Relaxed surfaces of CaWO4 (P2/c)

Miller indices refer to the conventional cell with roughly a = 5.1 Å, b = 6.0 Å, c = 5.1 Å, beta = 92.5°. A slab's termination, or an adsorbate's site, needn't be the most stable one. Unless it was free, the lattice is the bulk crystal's, which may come from another functional.

A (110) slab (6 Ca, 24 O and 6 W atoms), relaxed in r2SCAN:
36
Lattice="5.1888 0 0 -0.3848 7.6897 0 0 0 25.5223" pbc="T T F"
O 0.553 5.456 6.928
O 1.286 0.866 7.061
Ca 0.758 3.157 7.585
W 0.331 7.014 7.784
O 3.795 7.292 8.009
O 2.711 3.795 8.44
O 1.042 6.833 9.425
O 4.919 2.836 9.616
Ca 3.425 0.043 10.09
W 3.32 3.809 10.101
O 3.871 5.498 10.263
O 2.323 1.986 10.473
O 1.792 4.182 11.222
O 0.074 0.699 11.374
W 0.755 2.333 11.514
Ca 0.452 5.983 11.66
O 4.429 3.427 11.92
O 2.292 7.225 12.334
O 1.358 2.307 13.188
O 4.409 6.104 13.603
Ca 3.197 3.548 13.862
W 2.894 7.199 14.008
O 3.96 1.143 14.149
O 1.857 5.35 14.3
O 1.326 7.545 15.05
O 4.968 4.034 15.259
Ca 0.609 1.799 15.433
W 0.33 5.722 15.421
O 3.919 6.695 15.907
O 2.607 2.698 16.098
O 0.939 5.737 17.083
O 5.043 2.24 17.513
W 3.319 2.517 17.738
Ca 2.891 6.375 17.937
O 2.748 0.976 18.461
O 3.097 4.076 18.594

A (11-2) slab (10 Ca, 40 O and 10 W atoms), relaxed in r2SCAN:
60
Lattice="7.6993 0 0 1.0403 9.0071 0 0 0 25.6896" pbc="T T F"
O 4.289 5.107 7.233
O 2.041 6.893 7.347
O 7.548 3.276 7.73
O 4.655 8.025 7.851
W 3.651 6.568 8.016
Ca 7.647 6.441 8.09
Ca 5.1 3.462 8.734
O 2.752 2.734 8.873
O 0.806 0.984 9.039
W 0.989 3.193 9.075
O 5.874 5.717 9.269
O 1.099 4.96 9.368
O 5.638 1.218 9.535
Ca 3.105 0.525 9.833
O 3.451 6.399 9.82
O 8.044 7.848 9.842
W 7.161 0.581 10.24
O 7.696 2.719 10.559
O 4.858 4.036 10.962
W 5.415 6.091 11.012
O 5.316 7.885 11.128
Ca 1.65 6.378 11.194
O 1.262 0.008 11.425
O 6.99 5.727 11.735
O 2.026 4.174 11.885
O 3.564 1.945 11.965
O 6.75 0.68 12.096
W 3.646 3.675 12.418
O 4.128 5.761 12.411
Ca 7.475 3.635 12.626
Ca 4.727 0.294 13.064
W 0.857 0.255 13.272
O 1.415 7.175 13.279
O 5.452 3.249 13.593
O 0.938 1.984 13.725
O 3.517 8.763 13.805
O 6.252 7.21 13.955
O 3.24 3.921 14.265
Ca 3.893 6.559 14.495
O 7.926 5.052 14.562
W 7.827 6.845 14.677
O 8.384 8.9 14.727
O 4.506 1.21 15.131
W 5.041 3.348 15.45
O 5.198 5.088 15.848
Ca 1.398 3.404 15.857
O 2.092 6.537 15.869
O 6.564 2.711 16.155
O 4.443 7.976 16.322
O 7.368 7.219 16.42
W 3.514 0.736 16.614
O 3.696 2.945 16.65
O 1.75 1.195 16.816
Ca 7.102 0.467 16.956
Ca 5.595 6.495 17.6
W 1.892 6.368 17.673
O 0.888 4.912 17.838
O 4.653 0.654 17.96
O 3.501 6.043 18.342
O 1.253 7.829 18.457
